Relaxed structures from a DFT study of CH3C(CH2)CH2 adsorbed on Cu(111)

They can include metastable forms and reference structures, such as a clean host or a free molecule. Learned potentials proposed many of the starting structures, and made any amorphous part.

A slab (C4Cu64H7), relaxed in rev-vdW-DF2 with the first 32 atoms held:
75
Lattice="10.2041 0 0 -5.102 8.837 0 0 0 22.5" pbc="T T F"
Cu 1.276 0.736 6
Cu 3.826 0.736 6
Cu 6.378 0.736 6
Cu 8.929 0.736 6
Cu 0 2.946 6
Cu 2.551 2.946 6
Cu 5.102 2.946 6
Cu 7.653 2.946 6
Cu -1.276 5.155 6
Cu 1.275 5.155 6
Cu 3.826 5.155 6
Cu 6.378 5.155 6
Cu -2.551 7.364 6
Cu 0 7.364 6
Cu 2.551 7.364 6
Cu 5.102 7.364 6
Cu 0 0 8.083
Cu 2.551 0 8.083
Cu 5.102 0 8.083
Cu 7.653 0 8.083
Cu -1.276 2.209 8.083
Cu 1.275 2.209 8.083
Cu 3.826 2.209 8.083
Cu 6.378 2.209 8.083
Cu -2.551 4.418 8.083
Cu 0 4.418 8.083
Cu 2.551 4.418 8.083
Cu 5.102 4.418 8.083
Cu -3.827 6.628 8.083
Cu -1.276 6.628 8.083
Cu 1.276 6.628 8.083
Cu 3.826 6.628 8.083
Cu -0.029 1.494 10.139
Cu 2.516 1.487 10.142
Cu 5.067 1.485 10.142
Cu 7.619 1.484 10.143
Cu -1.304 3.697 10.136
Cu 3.789 3.697 10.139
Cu 6.345 3.7 10.144
Cu -2.583 5.911 10.136
Cu 5.065 5.91 10.141
Cu -3.857 8.121 10.136
Cu 3.799 8.12 10.131
Cu 1.235 3.723 10.169
Cu -0.015 5.929 10.227
Cu 2.498 5.897 10.161
Cu -1.288 8.101 10.175
Cu 1.226 8.106 10.168
Cu 2.557 7.399 12.143
Cu 1.23 0.754 12.207
Cu 3.77 0.773 12.198
Cu 6.339 0.774 12.188
Cu 8.893 0.756 12.205
Cu -0.055 2.944 12.191
Cu 2.515 2.95 12.197
Cu 5.06 2.965 12.207
Cu 7.601 2.954 12.203
Cu -1.363 5.142 12.158
Cu 3.803 5.164 12.184
Cu 6.322 5.171 12.203
Cu -2.617 7.38 12.18
Cu 5.068 7.385 12.206
Cu 1.249 5.14 12.361
Cu -0.058 7.432 12.384
C 1.316 5.483 14.425
C 0.3 7.768 14.47
H 1.291 8.23 14.527
H 2.312 5.92 14.566
C 0.204 6.368 14.617
H -1.285 4.777 14.707
H 1.214 4.483 14.859
H -1.953 6.425 14.924
H -0.519 8.383 14.853
C -1.087 5.779 15.124
H -0.995 5.66 16.218

A slab (C4Cu64H7), relaxed in rev-vdW-DF2 with the first 32 atoms held:
75
Lattice="10.2041 0 0 -5.102 8.837 0 0 0 22.5" pbc="T T F"
Cu 1.276 0.736 6
Cu 3.826 0.736 6
Cu 6.378 0.736 6
Cu 8.929 0.736 6
Cu 0 2.946 6
Cu 2.551 2.946 6
Cu 5.102 2.946 6
Cu 7.653 2.946 6
Cu -1.276 5.155 6
Cu 1.275 5.155 6
Cu 3.826 5.155 6
Cu 6.378 5.155 6
Cu -2.551 7.364 6
Cu 0 7.364 6
Cu 2.551 7.364 6
Cu 5.102 7.364 6
Cu 0 0 8.083
Cu 2.551 0 8.083
Cu 5.102 0 8.083
Cu 7.653 0 8.083
Cu -1.276 2.209 8.083
Cu 1.275 2.209 8.083
Cu 3.826 2.209 8.083
Cu 6.378 2.209 8.083
Cu -2.551 4.418 8.083
Cu 0 4.418 8.083
Cu 2.551 4.418 8.083
Cu 5.102 4.418 8.083
Cu -3.827 6.628 8.083
Cu -1.276 6.628 8.083
Cu 1.276 6.628 8.083
Cu 3.826 6.628 8.083
Cu -0.028 1.497 10.144
Cu 2.52 1.486 10.131
Cu 5.066 1.496 10.141
Cu 7.62 1.492 10.144
Cu -1.304 3.706 10.142
Cu 6.345 3.708 10.139
Cu -2.582 5.914 10.142
Cu -3.861 8.115 10.139
Cu -1.311 8.117 10.136
Cu 1.242 8.119 10.136
Cu 3.799 8.117 10.136
Cu 1.245 3.721 10.168
Cu 3.795 3.725 10.161
Cu -0.008 5.901 10.175
Cu 2.508 5.886 10.226
Cu 5.044 5.905 10.17
Cu 2.525 2.921 12.142
Cu 1.239 0.756 12.205
Cu 3.79 0.755 12.206
Cu 6.334 0.777 12.203
Cu 8.894 0.777 12.203
Cu -0.053 2.959 12.189
Cu 5.08 2.963 12.184
Cu 7.613 2.973 12.206
Cu -1.339 5.186 12.198
Cu 6.351 5.183 12.198
Cu -2.592 7.394 12.207
Cu -0.05 7.414 12.178
Cu 2.517 7.446 12.158
Cu 5.073 7.411 12.193
Cu 1.184 5.169 12.385
Cu 3.815 5.186 12.362
C 3.489 4.974 14.417
H 1.13 3.56 14.515
C 1.009 4.647 14.464
H 3.634 3.897 14.567
C 2.151 5.46 14.608
H 2.726 7.562 14.698
H 0.054 5.025 14.837
H 4.285 5.583 14.858
H 0.974 7.268 14.923
C 1.979 6.868 15.118
H 2.135 6.851 16.212

A slab (C4Cu64H7), relaxed in rev-vdW-DF2 with the first 32 atoms held:
75
Lattice="10.2041 0 0 -5.102 8.837 0 0 0 22.5" pbc="T T F"
Cu 1.276 0.736 6
Cu 3.826 0.736 6
Cu 6.378 0.736 6
Cu 8.929 0.736 6
Cu 0 2.946 6
Cu 2.551 2.946 6
Cu 5.102 2.946 6
Cu 7.653 2.946 6
Cu -1.276 5.155 6
Cu 1.275 5.155 6
Cu 3.826 5.155 6
Cu 6.378 5.155 6
Cu -2.551 7.364 6
Cu 0 7.364 6
Cu 2.551 7.364 6
Cu 5.102 7.364 6
Cu 0 0 8.083
Cu 2.551 0 8.083
Cu 5.102 0 8.083
Cu 7.653 0 8.083
Cu -1.276 2.209 8.083
Cu 1.275 2.209 8.083
Cu 3.826 2.209 8.083
Cu 6.378 2.209 8.083
Cu -2.551 4.418 8.083
Cu 0 4.418 8.083
Cu 2.551 4.418 8.083
Cu 5.102 4.418 8.083
Cu -3.827 6.628 8.083
Cu -1.276 6.628 8.083
Cu 1.276 6.628 8.083
Cu 3.826 6.628 8.083
Cu -0.03 1.492 10.145
Cu 2.519 1.487 10.143
Cu 7.62 1.492 10.138
Cu -1.307 3.707 10.132
Cu 1.246 3.704 10.135
Cu -0.039 5.913 10.136
Cu 2.518 5.912 10.131
Cu -3.859 8.114 10.147
Cu -1.305 8.122 10.144
Cu 1.239 8.123 10.14
Cu 3.796 8.114 10.142
Cu 5.069 1.512 10.17
Cu 3.817 3.687 10.181
Cu 6.323 3.704 10.209
Cu -2.605 5.899 10.172
Cu 5.091 5.897 10.169
Cu 3.772 0.744 12.201
Cu 6.35 0.742 12.185
Cu 1.234 0.757 12.212
Cu 8.901 0.75 12.208
Cu 7.671 2.946 12.16
Cu -0.027 2.966 12.206
Cu 2.482 2.961 12.182
Cu -1.293 5.182 12.187
Cu 1.229 5.182 12.193
Cu 3.756 5.2 12.156
Cu -2.584 7.401 12.198
Cu -0.038 7.385 12.205
Cu 2.509 7.393 12.201
Cu 5.062 7.4 12.196
Cu 5.044 2.915 12.38
Cu 6.362 5.188 12.357
C 6.368 4.747 14.405
H 6.28 1.998 14.534
C 5.302 2.486 14.47
C 5.235 3.886 14.606
H 7.351 4.285 14.562
H 3.787 5.515 14.699
H 4.46 1.888 14.827
H 6.288 5.748 14.842
H 3.075 3.884 14.902
C 3.957 4.506 15.11
H 4.047 4.615 16.206

A slab (C4Cu64H7), relaxed in rev-vdW-DF2 with the first 32 atoms held:
75
Lattice="10.2041 0 0 -5.102 8.837 0 0 0 22.5" pbc="T T F"
Cu 1.276 0.736 6
Cu 3.826 0.736 6
Cu 6.378 0.736 6
Cu 8.929 0.736 6
Cu 0 2.946 6
Cu 2.551 2.946 6
Cu 5.102 2.946 6
Cu 7.653 2.946 6
Cu -1.276 5.155 6
Cu 1.275 5.155 6
Cu 3.826 5.155 6
Cu 6.378 5.155 6
Cu -2.551 7.364 6
Cu 0 7.364 6
Cu 2.551 7.364 6
Cu 5.102 7.364 6
Cu 0 0 8.083
Cu 2.551 0 8.083
Cu 5.102 0 8.083
Cu 7.653 0 8.083
Cu -1.276 2.209 8.083
Cu 1.275 2.209 8.083
Cu 3.826 2.209 8.083
Cu 6.378 2.209 8.083
Cu -2.551 4.418 8.083
Cu 0 4.418 8.083
Cu 2.551 4.418 8.083
Cu 5.102 4.418 8.083
Cu -3.827 6.628 8.083
Cu -1.276 6.628 8.083
Cu 1.276 6.628 8.083
Cu 3.826 6.628 8.083
Cu -0.029 1.487 10.144
Cu 2.522 1.489 10.141
Cu 5.065 1.494 10.139
Cu 7.622 1.485 10.14
Cu -1.307 3.7 10.144
Cu 1.248 3.7 10.144
Cu 6.343 3.7 10.135
Cu -2.585 5.912 10.135
Cu -0.027 5.912 10.14
Cu -1.312 8.121 10.139
Cu 1.239 8.121 10.134
Cu 3.795 3.723 10.171
Cu 2.538 5.9 10.167
Cu 5.045 5.924 10.225
Cu -3.879 8.107 10.172
Cu 3.812 8.107 10.167
Cu 1.25 0.775 12.2
Cu 3.791 0.756 12.207
Cu 6.333 0.761 12.205
Cu 8.89 0.78 12.188
Cu 2.503 2.947 12.199
Cu 5.077 2.948 12.187
Cu -0.04 2.968 12.208
Cu 7.623 2.956 12.203
Cu 6.385 5.15 12.16
Cu -1.3 5.175 12.202
Cu 1.218 5.165 12.189
Cu -2.567 7.383 12.187
Cu -0.044 7.389 12.205
Cu 2.475 7.407 12.154
Cu 3.761 5.133 12.364
Cu 5.085 7.431 12.365
C 3.511 5.364 14.451
C 4.744 7.535 14.452
H 2.556 5.891 14.555
C 4.696 6.127 14.632
H 3.801 8.085 14.551
H 5.979 4.374 14.828
H -3.346 5.936 14.844
H 3.506 4.346 14.851
H -4.59 8.062 14.854
C 5.929 5.427 15.143
H 5.886 5.439 16.247

A slab (C4Cu64H7), relaxed in rev-vdW-DF2 with the first 32 atoms held:
75
Lattice="10.2041 0 0 -5.102 8.837 0 0 0 22.5" pbc="T T F"
Cu 1.276 0.736 6
Cu 3.826 0.736 6
Cu 6.378 0.736 6
Cu 8.929 0.736 6
Cu 0 2.946 6
Cu 2.551 2.946 6
Cu 5.102 2.946 6
Cu 7.653 2.946 6
Cu -1.276 5.155 6
Cu 1.275 5.155 6
Cu 3.826 5.155 6
Cu 6.378 5.155 6
Cu -2.551 7.364 6
Cu 0 7.364 6
Cu 2.551 7.364 6
Cu 5.102 7.364 6
Cu 0 0 8.083
Cu 2.551 0 8.083
Cu 5.102 0 8.083
Cu 7.653 0 8.083
Cu -1.276 2.209 8.083
Cu 1.275 2.209 8.083
Cu 3.826 2.209 8.083
Cu 6.378 2.209 8.083
Cu -2.551 4.418 8.083
Cu 0 4.418 8.083
Cu 2.551 4.418 8.083
Cu 5.102 4.418 8.083
Cu -3.827 6.628 8.083
Cu -1.276 6.628 8.083
Cu 1.276 6.628 8.083
Cu 3.826 6.628 8.083
Cu -0.034 1.486 10.143
Cu 2.517 1.486 10.143
Cu 5.073 1.495 10.141
Cu 7.618 1.49 10.143
Cu -1.31 3.698 10.14
Cu 1.242 3.7 10.145
Cu 3.797 3.698 10.138
Cu -0.037 5.911 10.136
Cu 2.518 5.913 10.132
Cu -1.306 8.12 10.13
Cu 1.246 8.121 10.136
Cu 6.342 3.722 10.168
Cu -2.609 5.895 10.18
Cu 5.089 5.917 10.216
Cu -3.88 8.11 10.168
Cu 3.814 8.102 10.166
Cu -2.559 7.409 12.148
Cu 1.237 0.776 12.193
Cu 3.79 0.762 12.2
Cu 6.335 0.755 12.203
Cu 8.881 0.77 12.199
Cu 5.047 2.948 12.185
Cu 7.626 2.949 12.196
Cu -0.04 2.965 12.211
Cu 2.499 2.958 12.209
Cu 3.728 5.148 12.156
Cu -1.291 5.169 12.182
Cu 1.222 5.174 12.208
Cu -0.033 7.387 12.197
Cu 2.489 7.384 12.183
Cu 6.357 5.121 12.381
Cu 5.044 7.41 12.361
C 4.987 7.102 14.431
H 5.06 4.354 14.541
C 6.042 4.834 14.475
C 6.113 6.237 14.62
H 3.998 6.648 14.569
H -2.636 7.858 14.713
H 6.873 4.237 14.859
H -1.93 6.223 14.907
H 5.071 8.104 14.864
C -2.808 6.849 15.121
H -2.893 6.953 16.217
